Relaxed structures: Ti4RhAg

In Ti4RhAg, every Ag atom was replaced by Pd or Au. Each began in the structure of Ti4RhAg, and the atoms and the lattice relaxed within its symmetry.

Ti4RhAg (P4/mmm), relaxed in WC (Quantum ESPRESSO):
{"group": "P4/mmm", "cell": {"a": 2.999, "c": 10.606}, "sites": [["Ag", "1d", 0.5, 0.5, 0.5], ["Rh", "1a", 0, 0, 0], ["Ti", "2g", 0, 0, 0.3182], ["Ti", "2h", 0.5, 0.5, 0.1508]]}

Ti4RhAg (P4/mmm), relaxed in r2SCAN+SOC (our DFT code):
{"group": "P4/mmm", "cell": {"a": 3.014, "c": 10.72}, "sites": [["Ag", "1d", 0.5, 0.5, 0.5], ["Rh", "1a", 0, 0, 0], ["Ti", "2g", 0, 0, 0.3177], ["Ti", "2h", 0.5, 0.5, 0.1501]]}

Ti4RhAg (P4/mmm), relaxed in mBEEF (VASP):
{"group": "P4/mmm", "cell": {"a": 3.004, "c": 10.718}, "sites": [["Ag", "1d", 0.5, 0.5, 0.5], ["Rh", "1a", 0, 0, 0], ["Ti", "2g", 0, 0, 0.3167], ["Ti", "2h", 0.5, 0.5, 0.1496]]}

Ti4RhAg (P4/mmm), relaxed in rev-vdW-DF2 (CP2K):
{"group": "P4/mmm", "cell": {"a": 3.019, "c": 10.71}, "sites": [["Ag", "1d", 0.5, 0.5, 0.5], ["Rh", "1a", 0, 0, 0], ["Ti", "2g", 0, 0, 0.3167], ["Ti", "2h", 0.5, 0.5, 0.1504]]}

Ti4RhPd (P4/mmm), relaxed in WC (Quantum ESPRESSO):
{"group": "P4/mmm", "cell": {"a": 3.053, "c": 9.824}, "sites": [["Pd", "1d", 0.5, 0.5, 0.5], ["Rh", "1a", 0, 0, 0], ["Ti", "2g", 0, 0, 0.333], ["Ti", "2h", 0.5, 0.5, 0.1596]]}

Ti4RhPd (P4/mmm), relaxed in r2SCAN+SOC (our DFT code):
{"group": "P4/mmm", "cell": {"a": 3.064, "c": 9.946}, "sites": [["Pd", "1d", 0.5, 0.5, 0.5], ["Rh", "1a", 0, 0, 0], ["Ti", "2g", 0, 0, 0.3332], ["Ti", "2h", 0.5, 0.5, 0.1592]]}

Ti4RhPd (P4/mmm), relaxed in mBEEF (VASP):
{"group": "P4/mmm", "cell": {"a": 3.054, "c": 9.945}, "sites": [["Pd", "1d", 0.5, 0.5, 0.5], ["Rh", "1a", 0, 0, 0], ["Ti", "2g", 0, 0, 0.3355], ["Ti", "2h", 0.5, 0.5, 0.1607]]}

Ti4RhPd (P4/mmm), relaxed in rev-vdW-DF2 (CP2K):
{"group": "P4/mmm", "cell": {"a": 3.071, "c": 9.907}, "sites": [["Pd", "1d", 0.5, 0.5, 0.5], ["Rh", "1a", 0, 0, 0], ["Ti", "2g", 0, 0, 0.333], ["Ti", "2h", 0.5, 0.5, 0.1598]]}

Ti4RhAu (P4/mmm), relaxed in PBEsol (our DFT code):
{"group": "P4/mmm", "cell": {"a": 3.025, "c": 10.322}, "sites": [["Au", "1d", 0.5, 0.5, 0.5], ["Rh", "1a", 0, 0, 0], ["Ti", "2g", 0, 0, 0.3228], ["Ti", "2h", 0.5, 0.5, 0.1529]]}

Ti4RhAu (P4/mmm), relaxed in WC (Quantum ESPRESSO):
{"group": "P4/mmm", "cell": {"a": 3.027, "c": 10.355}, "sites": [["Au", "1d", 0.5, 0.5, 0.5], ["Rh", "1a", 0, 0, 0], ["Ti", "2g", 0, 0, 0.3226], ["Ti", "2h", 0.5, 0.5, 0.1529]]}

Ti4RhAu (P4/mmm), relaxed in r2SCAN+SOC (our DFT code):
{"group": "P4/mmm", "cell": {"a": 3.041, "c": 10.435}, "sites": [["Au", "1d", 0.5, 0.5, 0.5], ["Rh", "1a", 0, 0, 0], ["Ti", "2g", 0, 0, 0.3237], ["Ti", "2h", 0.5, 0.5, 0.1529]]}
